Relaxed structures: Si/Si0.75Ge0.15625Sn0.09375 on Si0.75Ge0.15625Sn0.09375(001)

Each layer is strained to the substrate's lattice, and an alloy is one quasirandom cell.

A superlattice of the two layers (Ge7Si84Sn5), relaxed in r2SCAN:
96
Lattice="7.8758 0 0 0 7.8758 0 0 0 32.6541" pbc="T T T"
Si 0.046 0.001 0.717
Si 3.884 0.014 0.702
Si 0.026 3.922 0.667
Si 3.905 3.909 0.664
Si 1.966 3.908 2.032
Si 5.902 3.938 1.973
Si 5.9 7.868 1.986
Si 1.969 0.021 2.08
Si 5.904 1.969 3.319
Si 5.9 5.901 3.324
Si 1.965 1.976 3.395
Si 1.97 5.894 3.351
Si 3.95 1.972 4.683
Si 7.857 1.972 4.683
Si 3.941 5.9 4.674
Si 7.868 5.901 4.667
Si 3.944 3.938 6.011
Si 7.866 3.94 6.008
Si 3.942 7.873 6.005
Si 7.868 7.872 6.002
Si 1.966 0.001 7.332
Si 1.966 3.938 7.334
Si 5.906 3.941 7.339
Si 5.906 7.874 7.339
Si 1.967 1.971 8.669
Si 5.907 1.973 8.664
Si 1.967 5.908 8.667
Si 5.906 5.905 8.662
Si 3.942 1.974 9.996
Si 7.87 1.976 10.001
Si 3.945 5.908 9.991
Si 7.867 5.906 9.994
Si 3.952 0 11.316
Si 3.943 3.946 11.328
Si 7.87 3.946 11.338
Si 7.861 7.875 11.317
Si 1.969 7.87 12.605
Si 5.907 0.005 12.678
Si 5.901 3.944 12.682
Si 1.974 3.953 12.653
Si 1.973 1.947 13.922
Si 5.903 1.974 14.021
Si 1.973 5.941 13.971
Si 5.905 5.915 14.023
Si 0.054 1.977 15.284
Si 3.884 1.953 15.305
Si 0.027 5.919 15.324
Si 3.913 5.942 15.34
Si 0.13 3.931 16.588
Si 3.815 3.934 16.583
Ge 0.033 0.031 16.717
Si 3.907 0.027 16.712
Si 5.878 0.113 18.013
Sn 5.907 3.832 17.98
Si 1.999 0.003 18.141
Ge 1.977 3.944 18.112
Si 1.986 1.948 19.495
Si 5.894 1.858 19.541
Si 1.976 5.932 19.519
Sn 5.908 6.011 19.564
Si 0.007 1.94 20.821
Si 3.936 1.943 20.878
Si 0.127 5.923 20.978
Si 3.819 5.919 20.979
Si 0.031 0.047 22.242
Si 3.953 3.916 22.231
Si 7.87 3.883 22.196
Si 3.916 0.012 22.278
Si 5.929 0.014 23.584
Si 1.956 0.058 23.58
Ge 1.961 3.865 23.583
Si 5.926 3.917 23.574
Ge 1.87 5.947 24.89
Si 6.022 5.903 24.888
Si 1.996 1.918 24.974
Si 5.883 1.966 24.967
Si 3.908 1.937 26.339
Ge 0.029 1.971 26.31
Si 7.868 5.915 26.344
Sn 3.962 5.938 26.392
Si 0.101 3.951 27.644
Si 3.818 3.795 27.733
Ge 0.005 0.003 27.782
Si 3.927 0.147 27.869
Sn 5.924 3.805 29.104
Si 1.973 0.022 29.217
Si 5.897 0.143 29.15
Ge 1.938 3.917 29.191
Si 1.937 1.942 30.6
Si 1.974 5.93 30.571
Si 5.929 1.864 30.706
Sn 5.888 6.008 30.659
Si 0.024 1.936 32.003
Si 3.906 1.943 31.957
Si 0.134 5.922 32.042
Si 3.789 5.915 32.063
